Relaxed crystal structures

AuSe (C2/m), relaxed in r2SCAN+rVV10:
{"group": "C2/m", "cell": {"a": 13.058, "b": 3.703, "c": 8.477, "beta": 112.62}, "sites": [["Au", "4i", 0.1313, 0, 0.0853], ["Au", "4i", 0.4936, 0, 0.2929], ["Se", "4i", 0.133, 0, 0.3738], ["Se", "4i", 0.854, 0, 0.1935]]}

AgAuSe (Cmcm), relaxed in r2SCAN+rVV10:
{"group": "Cmcm", "cell": {"a": 4.639, "b": 8.213, "c": 7.159}, "sites": [["Ag", "4c", 0, 0.4609, 0.25], ["Au", "4a", 0, 0, 0], ["Se", "4c", 0, 0.7964, 0.25]]}

HgAu2Se2 (C2/m), relaxed in r2SCAN+rVV10:
{"group": "C2/m", "cell": {"a": 7.828, "b": 7.232, "c": 4.698, "beta": 103.32}, "sites": [["Hg", "2a", 0, 0, 0], ["Au", "4f", 0.25, 0.25, 0.5], ["Se", "4i", 0.2889, 0, 0.8528]]}

PtAuSe3 (P2/m), relaxed in r2SCAN+rVV10:
{"group": "P2/m", "cell": {"a": 10.208, "b": 3.715, "c": 6.414, "beta": 91.82}, "sites": [["Au", "1a", 0, 0, 0], ["Au", "1f", 0, 0.5, 0.5], ["Pt", "1d", 0.5, 0, 0], ["Pt", "1h", 0.5, 0.5, 0.5], ["Se", "2m", 0.1195, 0, 0.683], ["Se", "2m", 0.3709, 0, 0.3252], ["Se", "2n", 0.3723, 0.5, 0.8283]]}

HgAu2Se2 (C2/m), relaxed in r2SCAN+rVV10:
{"group": "C2/m", "cell": {"a": 11.458, "b": 7.257, "c": 7.834, "beta": 125.63}, "sites": [["Hg", "4i", 0.2494, 0, 0.2839], ["Au", "8j", 0.0004, 0.2513, 0.7942], ["Se", "4i", 0.1718, 0, 0.9123], ["Se", "4i", 0.3264, 0, 0.6553]]}

HgAu2Se2 (C2/m), relaxed in r2SCAN+rVV10:
{"group": "C2/m", "cell": {"a": 6.449, "b": 5.943, "c": 6.446, "beta": 91.69}, "sites": [["Hg", "2a", 0, 0, 0], ["Au", "4f", 0.25, 0.25, 0.5], ["Se", "4i", 0.3332, 0, 0.2101]]}

HgAu2Se2 (P41212), relaxed in r2SCAN+rVV10:
{"group": "P4_12_12", "cell": {"a": 7.553, "c": 8.992}, "sites": [["Hg", "4a", 0.6819, 0.6819, 0], ["Au", "8b", 0.2655, 0.5295, 0.1238], ["Se", "8b", 0.4041, 0.2695, 0.2331]]}

HgAu2Se2 (C2/c), relaxed in r2SCAN+rVV10:
{"group": "C2/c", "cell": {"a": 7.871, "b": 7.312, "c": 9.259, "beta": 104.27}, "sites": [["Hg", "4c", 0.25, 0.25, 0], ["Au", "4d", 0.25, 0.25, 0.5], ["Au", "4e", 0, 0.0066, 0.25], ["Se", "8f", 0.2801, 0.9936, 0.1828]]}

HgAu2Se2 (Cmce), relaxed in r2SCAN+rVV10:
{"group": "Cmce", "cell": {"a": 7.25, "b": 7.761, "c": 9.256}, "sites": [["Hg", "4a", 0, 0, 0], ["Au", "8e", 0.25, 0.3048, 0.25], ["Se", "8f", 0, 0.3095, 0.0766]]}

HgAu2Se2 (P21/m), relaxed in r2SCAN+rVV10:
{"group": "P2_1/m", "cell": {"a": 7.754, "b": 7.241, "c": 9.304, "beta": 91.04}, "sites": [["Hg", "2e", 0.7845, 0.75, -0.0134], ["Hg", "2e", 0.7273, 0.25, 0.4812], ["Au", "4f", 0.0613, -0.0009, 0.2536], ["Au", "4f", 0.4582, 0.0005, 0.7511], ["Se", "2e", 0.0894, 0.75, 0.0817], ["Se", "2e", 0.4697, 0.75, 0.9238], ["Se", "2e", 0.0421, 0.25, 0.4249], ["Se", "2e", 0.4275, 0.25, 0.5795]]}

HgAu2Se2 (Cmce), relaxed in r2SCAN:
{"group": "Cmce", "cell": {"a": 7.292, "b": 7.766, "c": 9.7}, "sites": [["Hg", "4a", 0, 0, 0], ["Au", "8e", 0.25, 0.2924, 0.25], ["Se", "8f", 0, 0.3041, 0.0856]]}
